Relaxed surfaces of Ag2ZnSiTe4 (I-42m)

Miller indices refer to the conventional cell with roughly a = 5.9 Å, c = 13.4 Å. A slab's termination, or an adsorbate's site, needn't be the most stable one. Unless it was free, the lattice is the bulk crystal's, which may come from another functional.

A (001) slab (4 Ag, 2 Si, 8 Te and 2 Zn atoms), relaxed in r2SCAN:
16
Lattice="6.0836 0 0 0 6.0836 0 0 0 27.3494" pbc="T T F"
Ag 0 3.042 8.388
Te 4.407 1.158 8.911
Te 1.677 4.926 8.911
Zn 3.042 3.042 10.375
Si 0 0 10.473
Te 1.382 1.557 11.948
Te 4.702 4.526 11.948
Ag 3.042 0 13.461
Ag 0 3.042 13.889
Te 4.424 1.484 15.402
Te 1.66 4.599 15.402
Si 3.042 3.042 16.877
Zn 0 0 16.974
Te 1.365 1.884 18.438
Te 4.719 4.2 18.438
Ag 3.042 0 18.961

A (001) slab (4 Ag, 2 Si, 8 Te and 2 Zn atoms), relaxed in r2SCAN with the first 8 atoms held:
16
Lattice="6.0836 0 0 0 6.0836 0 0 0 25.6127" pbc="T T F"
Te 1.585 1.585 10.201
Te 4.499 4.499 10.201
Ag 3.042 0 11.938
Ag 0 3.042 11.938
Te 4.626 1.457 13.675
Te 1.457 4.626 13.675
Si 0 0 15.175
Zn 3.042 3.042 15.175
Te 4.473 1.611 7.173
Te 1.611 4.473 7.173
Zn 0 0 8.597
Si 3.042 3.042 8.663
Te 1.506 1.506 16.751
Te 4.578 4.578 16.751
Ag 3.042 0 18.254
Ag 0 3.042 18.254

A (102) slab (10 Ag, 5 Si, 20 Te and 5 Zn atoms), relaxed in r2SCAN:
40
Lattice="6.0836 0 0 0 17.7687 0 0 0 23.5218" pbc="T T F"
Te 4.767 2.154 6.664
Te 4.806 10.915 6.975
Te 4.474 6.924 7.409
Te 4.305 15.716 7.427
Zn 5.733 0.166 7.894
Ag 5.545 4.402 7.903
Ag 5.532 13.336 7.989
Si 5.727 8.938 8.067
Ag 3.568 2.402 9.099
Ag 3.382 11.394 9.324
Te 1.757 0.169 9.52
Te 1.622 9.068 9.518
Te 1.651 13.587 9.601
Si 3.033 15.737 9.586
Te 1.563 4.524 9.663
Zn 3.048 6.691 9.698
Ag 0.054 0.336 11.677
Te 4.676 2.675 11.703
Te 4.573 15.797 11.652
Si 0.133 4.719 11.761
Te 4.676 6.762 11.818
Ag 0.054 9.101 11.845
Zn 0.065 13.603 11.761
Te 4.573 11.409 11.87
Zn 3.048 2.747 13.823
Te 1.563 4.913 13.859
Si 3.033 11.469 13.936
Te 1.651 13.619 13.92
Te 1.622 0.369 14.003
Te 1.757 9.268 14.002
Ag 3.382 15.812 14.197
Ag 3.568 7.035 14.423
Si 5.727 0.499 15.455
Ag 5.532 13.87 15.533
Ag 5.545 5.036 15.619
Zn 5.733 9.271 15.628
Te 4.474 2.513 16.113
Te 4.305 11.49 16.095
Te 4.806 16.291 16.547
Te 4.767 7.284 16.858

A (105) slab (10 Ag, 5 Si, 20 Te and 5 Zn atoms), relaxed in r2SCAN with the first 16 atoms held:
40
Lattice="6.0836 0 0 -3.0418 16.5298 0 0 0 27.7203" pbc="T T F"
Te 1.585 11.54 11.752
Ag 0 6.603 11.966
Te 1.457 1.783 12.13
Si 3.042 13.468 12.562
Te -1.585 8.624 12.993
Ag 3.042 3.804 13.157
Te 1.585 15.397 13.372
Zn 0 10.67 13.753
Te 1.585 5.943 14.135
Ag 0 1.005 14.349
Te -1.585 12.716 14.513
Si 3.042 7.871 14.945
Te 4.499 3.026 15.376
Ag 0 14.737 15.54
Te 1.585 9.8 15.754
Zn 0 5.072 16.136
Te 0.834 3.528 8.165
Ag 2.847 1.908 8.299
Te 4.671 0.409 9.366
Te 1.193 7.445 9.51
Zn 2.338 5.209 9.629
Si -0.183 2.475 10.248
Ag -0.057 12.879 10.293
Te -2.028 14.512 10.463
Te 4.519 4.491 11.002
Ag 2.527 8.941 11.191
Zn -0.06 16.213 11.338
Te 1.53 0.33 16.485
Ag 3.335 11.657 16.906
Te 4.312 7.001 16.955
Si 2.986 2.273 17.3
Ag -0.547 9.377 17.382
Te 1.523 13.796 17.651
Te 1.8 4.384 18.098
Zn 2.867 16.095 18.445
Si -0.508 13.377 19
Ag -0.06 2.937 19.181
Te -1.366 11.11 19.26
Te 4.066 1.248 19.391
Te -1.671 15.003 20.356
